Relaxed point defects in ZnSiN2 (Pna21)

Each is one defect in a periodic cell, named by the atoms that it adds and removes. Nearby atoms may have rearranged, and its site needn't be the most stable one. Unless it was free, the lattice is the bulk crystal's, which may come from another functional.

N in place of one Zn atom (N33Si16Zn15, charge +1, atomic moments summing to 1.5 μB), loosely relaxed in r2SCAN+rVV10:
64
Lattice="-5.2243 -6.2409 5.0137 5.2243 -6.2409 5.0137 -5.2243 6.2409 5.0137" pbc="T T T"
N -2.056 2.174 2.018
Zn -0.436 -0.784 2.447
N -0.291 -3.752 4.237
N -2.889 0.628 4.245
N -3.127 -2.156 4.535
N -0.54 -0.961 4.515
N -4.458 -5.06 4.798
Zn 0.434 -5.463 5.023
Zn 3.065 -3.954 5.021
Si 0.39 -2.353 5.017
Si -2.195 -0.759 5.017
Zn -4.779 0.736 5.005
Zn -2.22 2.366 5.028
Si -4.894 3.893 5.009
Zn -2.115 -3.821 5.053
Si -4.755 -2.354 5.053
N 2.898 -6.859 6.747
N 0.288 -2.52 6.746
N -2.314 -0.608 6.745
N -4.934 3.721 6.747
N -2.364 -6.841 6.76
N -4.919 -2.515 6.758
N 0.555 -5.311 7.049
N -4.662 0.935 7.038
N -7.283 2.173 7.043
N -2.051 -4.058 7.057
N -2.037 2.181 7.092
N -4.671 -5.289 7.243
Zn -3.067 -8.585 7.527
Zn 2.178 -8.57 7.508
Zn -0.45 -7.017 7.516
Si 2.23 -5.469 7.523
Si -5.638 -3.871 7.545
Si -0.374 -3.912 7.537
Zn -3.031 -2.322 7.55
Zn -5.654 -0.774 7.523
Si -2.993 0.773 7.531
Si -5.605 2.329 7.514
Si -2.969 -5.445 7.561
Zn -0.441 -0.796 7.554
N 0.032 -10.182 9.248
N -2.858 -5.641 9.283
N -0.288 -3.793 9.271
N -5.572 -3.703 9.273
N -2.909 0.619 9.262
N -8.374 0.77 9.261
N -0.561 -7.306 9.538
N -8.447 -2.146 9.544
N -0.637 -1.051 9.503
N -3.149 -8.456 9.565
N -3.249 -2.147 9.562
N -5.897 -0.887 9.554
Zn -4.797 -5.468 9.943
Si -2.218 -7.063 10.046
Zn -2.194 -3.861 10.01
Si -4.912 -2.297 10.036
Si -2.231 -0.787 10.024
Si -7.567 -0.762 10.063
N -2.317 -6.859 11.786
N -4.956 -2.503 11.775
N -4.68 -5.333 11.964
Si -3.037 -5.437 12.437
Zn -3.068 -8.593 12.534
Si -5.573 -3.955 12.462

N in place of one Zn atom (N33Si16Zn15, charge +3), loosely relaxed in r2SCAN+rVV10:
64
Lattice="-5.2243 -6.2409 5.0137 5.2243 -6.2409 5.0137 -5.2243 6.2409 5.0137" pbc="T T T"
N -2.06 2.178 1.994
Zn -0.594 -1.026 2.539
N -0.274 -3.762 4.245
N -2.886 0.641 4.252
N -3.239 -5.491 4.412
N -3.153 -2.144 4.528
N -0.544 -0.963 4.516
Zn 0.435 -5.489 5.032
Zn 2.97 -3.956 5.02
Si 0.4 -2.358 5.033
Si -2.21 -0.744 5.028
Zn -4.777 0.759 5.01
Zn -2.179 2.346 5.029
Si -4.898 3.885 5.01
N -4.383 -4.952 5.084
Zn -2.061 -3.731 5.05
Si -4.77 -2.263 5.083
N -4.486 -5.024 6.443
N -2.307 -0.617 6.749
N -4.924 3.689 6.749
N -2.343 -6.896 6.782
N 2.907 -6.851 6.755
N 0.301 -2.516 6.755
N -4.916 -2.408 6.779
N -2.022 -4.036 7.027
N -4.661 0.924 7.036
N 0.564 -5.319 7.054
N -7.302 2.166 7.098
N -2.033 2.169 7.127
Si -5.666 -3.778 7.44
Zn 2.142 -8.576 7.495
Zn -0.414 -7.039 7.511
Si 2.234 -5.461 7.534
Si -2.879 -5.448 7.465
Si -0.348 -3.911 7.541
Si -2.998 0.754 7.539
Si -5.602 2.298 7.524
Zn -3.072 -8.619 7.55
Zn -3.013 -2.308 7.577
Zn -0.454 -0.82 7.579
Zn -5.69 -0.719 7.55
N -2.943 -5.632 9.185
N -5.504 -3.763 9.164
N -0.307 -3.792 9.273
N -2.917 0.601 9.267
N 0.021 -10.231 9.424
N -0.592 -7.272 9.526
N -8.439 -2.18 9.545
N -0.608 -1.024 9.533
N -3.155 -8.448 9.571
N -3.222 -2.166 9.58
N -5.89 -0.928 9.567
Si -2.256 -7.032 10.024
Zn -4.818 -5.484 9.96
Zn -2.201 -3.888 10.013
Si -4.886 -2.345 10.016
Si -2.217 -0.791 10.025
Si -7.538 -0.843 10.106
N -2.345 -6.827 11.785
N -4.961 -2.552 11.776
N -4.701 -5.353 11.996
Zn -3.071 -8.568 12.535
Si -3.074 -5.427 12.469
Si -5.58 -3.989 12.5

N in place of one Zn atom (N33Si16Zn15, charge -1, atomic moments summing to 1.4 μB), loosely relaxed in r2SCAN+rVV10:
64
Lattice="-5.2243 -6.2409 5.0137 5.2243 -6.2409 5.0137 -5.2243 6.2409 5.0137" pbc="T T T"
N -2.063 2.178 2.023
Zn -0.486 -0.85 2.504
N -0.29 -3.721 4.227
N -2.891 0.614 4.219
N -3.18 -2.163 4.527
N -0.56 -0.944 4.528
Zn 0.42 -5.469 4.977
Zn -2.232 -3.91 4.99
Zn 3.102 -3.941 4.992
Si -4.864 -2.327 4.986
Si 0.39 -2.341 5.005
Si -2.232 -0.78 5.007
Zn -4.772 0.775 5.017
Zn -2.202 2.353 5.004
Si -4.864 3.9 4.983
N -4.738 -5.419 5.725
N -2.326 -6.853 6.737
N 2.902 -6.858 6.723
N -4.94 -2.495 6.735
N 0.289 -2.502 6.733
N -2.321 -0.615 6.732
N -4.919 3.733 6.73
N 0.563 -5.299 7.013
N -2.044 -4.062 7.039
N -4.664 0.948 7.045
N -7.27 2.194 6.998
N -2.054 2.161 7.015
N -4.66 -5.282 7.13
Zn -3.036 -8.596 7.511
Zn 2.164 -8.591 7.502
Zn -0.425 -7.034 7.511
Si 2.227 -5.467 7.502
Si -0.364 -3.902 7.509
Si -5.655 -3.83 7.543
Zn -3.045 -2.33 7.511
Zn -5.681 -0.759 7.529
Si -2.99 0.777 7.514
Si -5.609 2.344 7.511
Si -2.917 -5.465 7.551
Zn -0.412 -0.744 7.56
N -0.379 -9.832 9.191
N -0.254 -3.79 9.239
N -7.93 0.637 9.177
N -2.913 0.604 9.242
N -2.906 -5.616 9.261
N -5.53 -3.752 9.257
N -3.171 -8.407 9.538
N -8.407 -2.162 9.537
N -3.209 -2.187 9.531
N -0.658 -1.111 9.464
N -0.553 -7.134 9.553
N -5.782 -0.976 9.553
Si -2.226 -7.022 10.021
Zn -2.154 -3.87 10
Si -4.852 -2.351 10.026
Si -7.468 -0.754 9.999
Si -2.223 -0.804 9.991
Zn -4.793 -5.467 10.051
N -2.328 -6.855 11.739
N -4.933 -2.508 11.744
N -4.654 -5.281 12.059
Zn -3.067 -8.558 12.52
Si -2.977 -5.446 12.539
Si -5.609 -3.894 12.554

N in place of one Zn atom (N33Si16Zn15, charge -3), loosely relaxed in r2SCAN+rVV10:
64
Lattice="-5.2243 -6.2409 5.0137 5.2243 -6.2409 5.0137 -5.2243 6.2409 5.0137" pbc="T T T"
Zn -0.43 -0.789 2.433
N -0.296 -3.743 4.248
N -2.892 0.604 4.218
N -3.169 -2.166 4.512
N -0.575 -0.972 4.535
Zn -2.135 2.339 4.94
Zn 0.4 -5.473 5.011
Zn 2.948 -3.93 4.968
Si 0.358 -2.346 5.015
Si -2.226 -0.797 4.997
Zn -4.783 0.734 5.014
Si -4.851 3.903 4.999
Zn -2.441 -3.985 5.058
Si -4.804 -2.444 5.115
N -4.91 -4.233 5.32
N 2.891 -6.876 6.732
N 0.292 -2.523 6.75
N -2.312 -0.622 6.73
N -4.933 3.715 6.74
N -2.287 -6.884 6.77
N -4.907 -2.327 6.874
N 0.562 -5.319 7.043
N 3.154 -4.08 6.982
N -4.671 0.956 7.047
N -2.069 2.146 6.985
N -7.273 2.168 7.025
N -2.049 -4.092 7.069
Si -5.518 -3.963 7.182
N -4.616 -5.406 7.429
Zn -3.047 -8.602 7.504
Zn 2.159 -8.607 7.511
Si 2.245 -5.467 7.499
Si -0.374 -3.922 7.522
Zn -3.032 -2.342 7.55
Si -3.001 0.762 7.498
Si -5.617 2.338 7.539
Zn -0.413 -7.085 7.559
Si -2.962 -5.507 7.586
Zn -0.403 -0.758 7.564
Zn -5.691 -0.728 7.614
N -0.512 -9.859 9.147
N -5.552 -3.709 9.177
N -7.944 0.571 9.17
N -2.93 0.572 9.226
N -2.756 -5.633 9.316
N -0.238 -3.784 9.252
N -3.198 -8.395 9.539
N -0.616 -1.061 9.508
N -0.512 -7.229 9.597
N -8.397 -2.179 9.56
N -3.179 -2.198 9.566
N -5.768 -0.96 9.619
Zn -4.768 -5.435 9.832
Zn -2.136 -3.883 10.026
Si -4.86 -2.387 9.992
Si -7.458 -0.774 10.033
Si -2.209 -0.807 10.007
Si -2.18 -7.055 10.054
N -4.932 -2.552 11.738
N -2.318 -6.897 11.766
N -4.644 -5.32 12.021
Zn -3.023 -8.61 12.543
Si -2.981 -5.487 12.541
Si -5.614 -3.958 12.48

N in place of one Zn atom (N33Si16Zn15, charge -5), loosely relaxed in r2SCAN+rVV10:
64
Lattice="-5.2243 -6.2409 5.0137 5.2243 -6.2409 5.0137 -5.2243 6.2409 5.0137" pbc="T T T"
Zn -0.223 -0.443 1.728
N -2.085 2.212 2.05
N -0.267 -3.697 4.193
N -2.889 0.593 4.233
N -3.177 -2.185 4.556
N -0.577 -0.976 4.645
Si -4.885 3.898 4.946
Zn 0.362 -5.435 4.995
Zn -2.287 -3.968 4.991
Zn 3.113 -3.947 5.021
Si 0.379 -2.327 4.995
Si -2.207 -0.801 5.026
Zn -4.787 0.753 5.028
Si -4.853 -2.394 5.052
Zn -2.315 2.411 5.066
N -3.885 -5.964 5.756
N 2.921 -6.835 6.684
N 0.292 -2.54 6.734
N -4.909 3.72 6.682
N -4.972 -2.506 6.796
N -2.375 -0.626 6.758
N -2.085 -6.983 6.901
N 0.6 -5.297 7.035
N -2.055 -4.093 7.013
N -4.678 0.955 7.046
N -2.044 2.14 7.062
Si -3.142 -5.573 7.319
Zn -3.048 -8.577 7.509
Zn 2.254 -8.564 7.523
Si 2.259 -5.456 7.514
Si -0.394 -3.937 7.497
Zn -3.075 -2.395 7.512
Zn -0.412 -0.746 7.494
Si -3.015 0.777 7.526
Si -5.621 2.374 7.486
Zn -0.321 -7.044 7.596
Si -5.686 -3.819 7.697
Zn -5.764 -0.728 7.669
N -4.799 -5.198 7.836
N -7.558 0.678 8.922
N -0.343 -9.912 9.236
N -2.778 -5.651 9.21
N -0.249 -3.813 9.222
N -2.941 0.614 9.248
N -5.754 -3.537 9.408
N -0.755 -1.164 9.4
N -3.161 -8.44 9.545
N -3.293 -2.191 9.534
N -8.459 -2.122 9.493
N -0.49 -7.198 9.611
N -5.805 -0.88 9.674
Zn -4.777 -5.455 9.84
Zn -2.201 -3.9 9.884
Si -2.193 -7.035 9.965
Si -2.301 -0.827 9.958
Si -4.936 -2.264 10.12
Si -7.729 -0.582 10.128
N -2.331 -6.874 11.669
N -4.85 -2.527 11.829
N -2.028 -3.989 11.886
N -4.636 -5.289 12.016
Si -2.925 -5.417 12.417
Zn -3.074 -8.532 12.522
Si -5.574 -3.915 12.577

N in place of one Zn atom (N33Si16Zn15, charge +2, atomic moments summing to 0.7 μB), loosely relaxed in r2SCAN+rVV10:
64
Lattice="-5.2243 -6.2409 5.0137 5.2243 -6.2409 5.0137 -5.2243 6.2409 5.0137" pbc="T T T"
N -2.074 2.172 2.026
Zn -0.457 -0.81 2.455
N -0.314 -3.758 4.248
N -2.902 0.643 4.259
N -3.138 -2.137 4.537
N -0.561 -0.964 4.515
N -4.145 -4.833 4.79
Zn 0.416 -5.475 5.029
Si 0.367 -2.343 5.019
Si -2.207 -0.738 5.026
Zn -4.792 0.747 5.013
Zn -2.223 2.364 5.046
Si -4.905 3.904 5.018
Zn 2.865 -3.948 5.082
Zn -2.089 -3.725 5.111
Si -4.762 -2.336 5.066
N -2.37 -6.836 6.749
N 0.279 -2.521 6.746
N 2.89 -6.861 6.76
N -4.924 -2.53 6.756
N -2.318 -0.609 6.755
N -4.941 3.712 6.755
N -4.661 0.934 7.044
N 0.546 -5.313 7.055
N -2.056 -4.056 7.065
N -7.296 2.16 7.051
N -2.017 2.18 7.126
N -4.687 -5.303 7.321
Zn -3.072 -8.594 7.514
Zn 2.177 -8.572 7.506
Zn -0.445 -7.026 7.509
Si 2.216 -5.477 7.538
Si -0.375 -3.912 7.547
Zn -5.651 -0.773 7.519
Si -2.991 0.771 7.543
Si -5.615 2.319 7.518
Si -2.956 -5.448 7.567
Si -5.664 -3.859 7.553
Zn -3.036 -2.316 7.562
Zn -0.452 -0.802 7.572
N 0.212 -10.226 9.19
N -8.435 0.661 9.161
N -2.853 -5.645 9.282
N -0.296 -3.783 9.277
N -5.581 -3.698 9.273
N -2.918 0.618 9.273
N -3.178 -8.451 9.545
N -0.571 -7.323 9.521
N -8.449 -2.155 9.548
N -0.615 -1.009 9.534
N -5.886 -0.898 9.548
N -3.234 -2.146 9.562
Zn -4.808 -5.48 9.893
Si -2.221 -7.079 10.028
Zn -2.195 -3.854 10.005
Si -4.894 -2.298 10.03
Si -2.22 -0.781 10.037
Si -7.541 -0.803 10.069
N -2.306 -6.89 11.762
N -4.947 -2.506 11.764
N -4.684 -5.363 11.902
Si -3.042 -5.467 12.345
Si -5.54 -3.976 12.413
Zn -3.086 -8.592 12.545

N in place of one Zn atom (N33Si16Zn15, charge +4, atomic moments summing to 0.7 μB), loosely relaxed in r2SCAN+rVV10:
64
Lattice="-5.2243 -6.2409 5.0137 5.2243 -6.2409 5.0137 -5.2243 6.2409 5.0137" pbc="T T T"
N -2.061 2.177 1.993
Zn -0.596 -1.031 2.563
N -0.27 -3.758 4.249
N -2.893 0.646 4.256
N -3.154 -2.138 4.527
N -0.546 -0.959 4.524
Zn 0.429 -5.48 5.036
Zn 2.965 -3.947 5.026
Zn -2.055 -3.713 5.048
Si 0.407 -2.353 5.032
Si -2.212 -0.741 5.031
Zn -4.776 0.743 5.016
Zn -2.165 2.338 5.035
Si -4.833 3.821 5.046
N -4.357 -4.915 5.081
Si -4.773 -2.25 5.084
N -4.488 -5.026 6.429
N -2.34 -6.893 6.783
N 2.919 -6.846 6.755
N 0.305 -2.51 6.756
N -4.919 -2.407 6.777
N -2.307 -0.617 6.755
N -4.916 3.696 6.763
N -2.025 -4.031 7.023
N -4.659 0.931 7.033
N 0.563 -5.317 7.06
N -7.3 2.172 7.099
N -2.032 2.174 7.13
Si -5.671 -3.772 7.44
Zn 2.138 -8.578 7.505
Zn -0.414 -7.039 7.512
Si 2.232 -5.453 7.539
Si -2.873 -5.448 7.469
Si -0.352 -3.908 7.522
Zn -0.442 -0.808 7.522
Si -2.996 0.76 7.536
Si -5.602 2.297 7.532
Zn -3.054 -8.61 7.563
Zn -3.024 -2.314 7.562
Zn -5.689 -0.716 7.55
N -2.947 -5.63 9.187
N -5.509 -3.762 9.164
N -0.323 -3.77 9.266
N -2.905 0.604 9.267
N 0.028 -10.225 9.419
N -8.473 0.741 9.417
N -0.59 -7.255 9.527
N -8.424 -2.17 9.545
N -0.677 -1.166 9.472
N -3.15 -8.445 9.573
N -3.226 -2.187 9.57
N -5.878 -0.921 9.567
Si -2.256 -7.027 10.027
Zn -4.818 -5.479 9.957
Zn -2.223 -3.911 10.03
Si -4.896 -2.348 10.015
Si -2.302 -0.802 10.044
Si -7.519 -0.835 10.111
N -2.343 -6.825 11.788
N -4.957 -2.548 11.774
N -4.702 -5.354 12.002
Zn -3.061 -8.568 12.529
Si -3.068 -5.425 12.467
Si -5.578 -3.98 12.497

N in place of one Zn atom (N33Si16Zn15, charge -2, atomic moments summing to 0.7 μB), loosely relaxed in r2SCAN+rVV10:
64
Lattice="-5.2243 -6.2409 5.0137 5.2243 -6.2409 5.0137 -5.2243 6.2409 5.0137" pbc="T T T"
N -2.017 2.153 1.996
Zn -0.668 -1.018 2.517
N -0.29 -3.728 4.229
N -2.883 0.622 4.211
N -3.182 -2.154 4.528
N -0.567 -0.954 4.518
Zn 0.412 -5.468 4.997
Zn -2.244 -3.905 5.004
Zn 3.126 -3.948 4.973
Si -4.864 -2.326 4.99
Si 0.408 -2.34 4.992
Si -2.234 -0.771 5.005
Zn -4.772 0.788 5.01
Zn -2.205 2.371 5.001
Si -4.867 3.949 5.009
N -4.81 -6.221 6.394
N 2.748 -6.91 6.702
N 0.354 -2.464 6.724
N -4.952 -2.406 6.74
N -2.314 -0.595 6.723
N -4.925 3.643 6.725
N -2.229 -6.799 6.755
N -4.435 -4.986 6.933
N 0.589 -5.252 7.018
N -1.946 -3.978 7.037
N -4.675 0.914 7.044
N -7.282 2.181 6.998
N -2.075 2.179 7.025
Zn 2.115 -8.632 7.511
Zn -3.067 -8.518 7.478
Zn -0.38 -7.005 7.503
Si 2.243 -5.468 7.489
Si -2.858 -5.374 7.491
Si -5.593 -3.821 7.484
Si -0.304 -3.847 7.521
Zn -3.04 -2.313 7.499
Zn -5.705 -0.747 7.542
Zn -0.406 -0.733 7.544
Si -3.002 0.785 7.509
Si -5.616 2.304 7.512
N -0.328 -9.879 9.21
N -2.885 -5.591 9.223
N -0.226 -3.762 9.248
N -5.554 -3.733 9.225
N -2.931 0.61 9.235
N -8.007 0.659 9.186
N -0.707 -1.118 9.429
N -3.158 -8.395 9.514
N -0.547 -7.134 9.536
N -3.241 -2.192 9.512
N -8.408 -2.137 9.547
N -5.809 -0.951 9.555
Si -2.222 -6.999 9.994
Zn -4.783 -5.449 9.98
Zn -2.143 -3.855 9.987
Si -4.885 -2.343 10.016
Si -2.261 -0.809 9.982
Si -7.506 -0.711 10.025
N -2.338 -6.838 11.721
N -4.965 -2.517 11.736
N -4.671 -5.275 12.018
Zn -3.014 -8.558 12.526
Si -3.006 -5.446 12.537
Si -5.625 -3.897 12.557

N in place of one Zn atom (N33Si16Zn15, charge -4, atomic moments summing to 0.8 μB), loosely relaxed in r2SCAN+rVV10:
64
Lattice="-5.2243 -6.2409 5.0137 5.2243 -6.2409 5.0137 -5.2243 6.2409 5.0137" pbc="T T T"
Zn -0.25 -0.479 1.681
N -2.079 2.198 2.045
N -0.264 -3.697 4.203
N -2.891 0.598 4.232
N -3.182 -2.174 4.55
N -0.578 -0.975 4.646
Si -4.881 3.876 4.939
Zn 0.363 -5.45 4.991
Zn -2.241 -3.912 4.991
Zn 3.107 -3.944 5.017
Si -4.855 -2.393 5.04
Si 0.382 -2.319 5.009
Si -2.209 -0.795 5.024
Zn -4.781 0.75 5.03
Zn -2.285 2.393 5.053
N -3.864 -5.883 5.698
N 2.906 -6.84 6.684
N 0.302 -2.536 6.749
N -4.909 3.744 6.683
N -4.962 -2.528 6.787
N -2.373 -0.623 6.759
N -2.138 -6.974 6.906
N 0.588 -5.306 7.03
N -2.042 -4.074 7.015
N -4.682 0.963 7.049
N -2.05 2.147 7.055
Si -3.08 -5.519 7.358
Zn -3.05 -8.595 7.538
Zn 2.232 -8.56 7.522
Si 2.25 -5.462 7.512
Si -0.381 -3.933 7.502
Zn -3.07 -2.379 7.511
Zn -0.414 -0.743 7.505
Si -3.016 0.781 7.523
Si -5.614 2.389 7.491
Zn -0.345 -7.047 7.597
Zn -5.735 -0.759 7.63
Si -5.671 -3.856 7.659
N -4.785 -5.271 7.758
N -7.687 0.696 8.998
N -0.347 -9.913 9.231
N -2.777 -5.628 9.221
N -0.254 -3.819 9.227
N -2.946 0.615 9.246
N -5.7 -3.593 9.374
N -0.738 -1.151 9.431
N -3.292 -2.184 9.528
N -8.45 -2.132 9.51
N -3.16 -8.425 9.561
N -0.499 -7.193 9.613
N -5.84 -0.9 9.652
Zn -4.776 -5.474 9.828
Zn -2.197 -3.886 9.918
Si -2.195 -7.019 9.984
Si -2.305 -0.823 9.959
Si -4.936 -2.281 10.101
Si -7.685 -0.625 10.138
N -2.32 -6.857 11.698
N -4.875 -2.519 11.813
N -2.029 -3.995 11.925
N -4.642 -5.287 12.018
Si -2.949 -5.414 12.437
Zn -3.06 -8.536 12.528
Si -5.582 -3.915 12.572

N in place of one Si atom (N33Si15Zn16, charge +3), loosely relaxed in r2SCAN+rVV10:
64
Lattice="-5.2243 -6.2409 5.0137 5.2243 -6.2409 5.0137 -5.2243 6.2409 5.0137" pbc="T T T"
N -2.09 2.158 2.031
Zn -0.433 -0.777 2.495
N -2.9 0.608 4.25
N -0.287 -3.749 4.255
N -2.745 -2.225 4.419
N -0.48 -0.891 4.544
Zn -4.772 -5.472 5.037
Zn 0.413 -5.489 5.023
Zn -2.158 -3.945 5.045
Si -2.142 -0.723 5.027
Zn -4.74 0.768 5.041
Zn -2.163 2.362 5.009
Si -4.843 3.892 5.031
Zn 2.862 -3.956 5.067
Si 0.373 -2.342 5.051
N -5.163 -2.498 6.46
N 2.9 -6.866 6.745
N -2.334 -0.608 6.741
N -2.296 -6.874 6.764
N 0.264 -2.509 6.771
N -4.946 3.741 6.765
N -4.648 -5.302 7.042
N -4.669 0.945 7.042
N -7.288 2.164 7.043
N 0.534 -5.322 7.069
N -2.067 -4.074 7.062
N -2.039 2.198 7.079
Zn -3.076 -8.569 7.519
Zn 2.183 -8.588 7.521
Zn -0.425 -7.047 7.532
Si -2.979 -5.484 7.526
Si 2.207 -5.491 7.527
Si -5.647 -3.973 7.476
Si -0.388 -3.915 7.549
Zn -2.949 -2.334 7.494
Zn -5.678 -0.75 7.492
Zn -0.43 -0.773 7.546
Si -2.998 0.793 7.527
Si -5.616 2.343 7.515
N -5.49 -3.708 9.187
N -2.849 -5.662 9.268
N -0.289 -3.765 9.282
N -8.133 0.618 9.288
N -2.909 0.607 9.254
N -0.273 -9.805 9.397
N -3.163 -2.175 9.506
N -5.785 -0.948 9.517
N -3.186 -8.46 9.565
N -0.565 -7.451 9.611
N -8.397 -2.185 9.571
N -0.551 -0.939 9.562
Zn -2.17 -3.896 10.033
Si -4.824 -2.319 9.985
Si -7.454 -0.794 10.04
Si -2.223 -0.788 10.03
N -0.2 -8.681 10.147
Si -2.301 -7.069 10.088
Zn -4.732 -5.383 10.053
N -4.892 -2.48 11.744
N -2.36 -6.865 11.794
N -4.691 -5.248 12.15
Si -5.612 -3.823 12.533
Zn -3.082 -8.594 12.577
Si -3.004 -5.452 12.574

N in place of one Si atom (N33Si15Zn16, charge -1), loosely relaxed in r2SCAN+rVV10:
64
Lattice="-5.2243 -6.2409 5.0137 5.2243 -6.2409 5.0137 -5.2243 6.2409 5.0137" pbc="T T T"
N -2.105 2.149 2.045
Zn -0.458 -0.805 2.542
N -0.224 -3.757 4.234
N -2.884 0.599 4.251
N -2.812 -2.258 4.456
N -0.47 -0.868 4.578
Zn -4.787 -5.471 5.037
Zn 0.439 -5.481 5.011
Zn -2.142 -3.933 5.036
Zn 2.975 -3.893 5.047
Si 0.374 -2.332 5.019
Si -2.181 -0.823 4.994
Zn -4.789 0.702 5.01
Zn -2.177 2.326 5.035
Si -4.842 3.888 5.023
N -4.984 -2.533 5.113
N -5.039 -2.598 6.584
N -2.339 -6.859 6.749
N 2.898 -6.863 6.731
N -2.311 -0.611 6.743
N 0.266 -2.514 6.755
N -4.935 3.73 6.755
N -4.688 -5.324 7.048
N 0.545 -5.306 7.041
N -4.642 0.936 7.042
N -7.254 2.141 7.024
N -2.068 -4.088 7.076
N -2.026 2.195 7.105
Zn -3.106 -2.347 7.392
Zn -5.668 -0.807 7.409
Zn -3.057 -8.57 7.545
Si -3.02 -5.472 7.542
Si 2.203 -5.496 7.535
Si -5.663 -3.959 7.498
Si -0.394 -3.915 7.537
Zn -0.44 -0.775 7.521
Si -2.977 0.777 7.528
Si -5.594 2.323 7.526
Zn 2.193 -8.592 7.574
Zn -0.446 -7.031 7.585
N -5.529 -3.705 9.223
N -2.991 -5.592 9.277
N -0.282 -3.744 9.264
N -8.131 0.605 9.277
N -2.889 0.607 9.256
N -0.325 -9.91 9.436
N -0.698 -7.039 9.508
N -3.184 -2.172 9.502
N -5.791 -0.946 9.512
N -3.183 -8.41 9.568
N -8.394 -2.188 9.568
N -0.554 -0.956 9.556
Si -2.287 -6.984 10.036
Zn -2.174 -3.898 10.012
Si -4.843 -2.325 10.016
Si -7.454 -0.79 10.036
Si -2.23 -0.793 10.02
Zn -4.811 -5.396 10.091
N -2.379 -6.868 11.783
N -4.922 -2.477 11.764
N -4.676 -5.239 12.157
Zn -3.075 -8.596 12.547
Si -2.99 -5.45 12.565
Si -5.585 -3.817 12.621

N in place of one Si atom (N33Si15Zn16, charge -3), loosely relaxed in r2SCAN+rVV10:
64
Lattice="-5.2243 -6.2409 5.0137 5.2243 -6.2409 5.0137 -5.2243 6.2409 5.0137" pbc="T T T"
N -2.086 2.123 2.094
Zn -0.456 -0.816 2.543
N -0.237 -3.74 4.227
N -2.862 0.602 4.25
N -2.949 -2.223 4.529
N -0.505 -0.9 4.572
Zn 0.461 -5.463 4.987
Zn -2.199 -3.895 5.021
Si 0.392 -2.322 5.003
Si -2.209 -0.835 5.005
Zn -4.727 0.758 5.039
Zn -2.179 2.326 5.044
Si -4.831 3.907 5.01
Zn -4.747 -5.476 5.054
Zn 3.088 -3.785 5.092
N -2.357 -6.868 6.727
N 2.899 -6.886 6.74
N -5.028 -2.647 6.695
N 0.285 -2.516 6.74
N -4.922 3.724 6.742
N -2.288 -0.601 6.758
N 0.587 -5.287 6.997
N -7.244 2.145 7.016
N -4.689 -5.35 7.069
N -2.041 -4.12 7.071
N -4.626 0.938 7.066
N -2.016 2.187 7.081
Zn -3.125 -2.371 7.297
Zn -5.635 -0.852 7.41
Zn -3.031 -8.582 7.53
Zn -0.4 -7.05 7.531
Si 2.216 -5.504 7.534
Si -0.373 -3.931 7.529
Zn -0.427 -0.786 7.532
Si -5.588 2.325 7.521
Zn 2.157 -8.603 7.641
Si -3.013 -5.487 7.569
Si -5.649 -3.98 7.566
Si -2.954 0.782 7.55
N -0.264 -3.696 9.241
N -8.084 0.594 9.248
N -0.76 -6.62 9.301
N -3.099 -5.571 9.297
N -5.54 -3.73 9.282
N -2.876 0.616 9.272
N -0.21 -10.07 9.354
N -3.184 -8.371 9.525
N -8.383 -2.179 9.546
N -3.17 -2.18 9.504
N -5.767 -0.958 9.528
N -0.547 -0.95 9.565
Si -2.216 -6.948 9.983
Zn -2.159 -3.928 9.98
Si -4.823 -2.348 10.026
Si -7.435 -0.79 10.027
Si -2.228 -0.795 10.021
Zn -4.858 -5.434 10.11
N -0.407 -8.83 10.354
N -2.329 -6.871 11.752
N -4.916 -2.513 11.759
N -4.654 -5.282 12.125
Zn -3.038 -8.597 12.512
Si -2.969 -5.468 12.537
Si -5.56 -3.865 12.653

N in place of one Si atom (N33Si15Zn16, charge -5), loosely relaxed in r2SCAN+rVV10:
64
Lattice="-5.2243 -6.2409 5.0137 5.2243 -6.2409 5.0137 -5.2243 6.2409 5.0137" pbc="T T T"
N -2.083 2.188 2.171
Zn -0.431 -0.754 2.571
N -0.24 -3.723 4.269
N -2.887 0.627 4.305
N -2.932 -2.178 4.498
N -0.525 -0.876 4.587
Zn 0.421 -5.478 5.024
Zn -2.279 -3.863 5.035
Si 0.358 -2.286 5.035
Si -2.221 -0.808 5.036
Zn -2.165 2.342 5.048
Zn -4.701 -5.529 5.094
Zn -4.746 0.804 5.076
Si -4.826 3.915 5.052
Zn 2.846 -3.865 5.173
N -5.269 -2.718 6.057
N -2.346 -6.851 6.775
N 2.932 -6.815 6.806
N 0.284 -2.496 6.769
N -2.276 -0.597 6.789
N -4.92 3.742 6.784
N -4.671 -5.308 7.08
N 0.592 -5.274 7.053
N -2.028 -4.088 7.067
N -4.611 0.978 7.095
N -7.229 2.146 7.052
N -2.022 2.182 7.094
Zn -5.478 -1.029 7.182
Zn -3.354 -2.344 7.362
Si -0.376 -3.907 7.543
Si -5.506 -3.733 7.475
Zn -2.998 -8.578 7.586
Zn 2.119 -8.591 7.625
Zn -0.394 -7.085 7.622
Si -3.008 -5.44 7.562
Si 2.243 -5.44 7.595
Zn -0.431 -0.773 7.565
Si -2.956 0.779 7.573
Si -5.582 2.334 7.563
N 0.046 -10.258 9.109
N -3.033 -5.537 9.287
N -5.566 -3.727 9.308
N -0.258 -3.681 9.262
N -8.046 0.581 9.26
N -2.882 0.613 9.307
N -0.692 -6.727 9.443
N -3.243 -8.303 9.563
N -8.386 -2.157 9.593
N -0.548 -0.957 9.6
N -5.761 -0.936 9.613
N -3.109 -2.173 9.695
N -0.698 -9.295 9.863
Si -2.219 -6.92 10.006
Zn -4.838 -5.417 10.021
Zn -2.149 -3.897 10.02
Si -4.81 -2.332 9.994
Si -7.404 -0.784 10.067
Si -2.212 -0.781 10.1
N -4.933 -2.523 11.744
N -2.288 -6.87 11.768
N -4.592 -5.362 12.007
Si -2.937 -5.486 12.548
Si -5.518 -3.963 12.506
Zn -3.011 -8.56 12.552
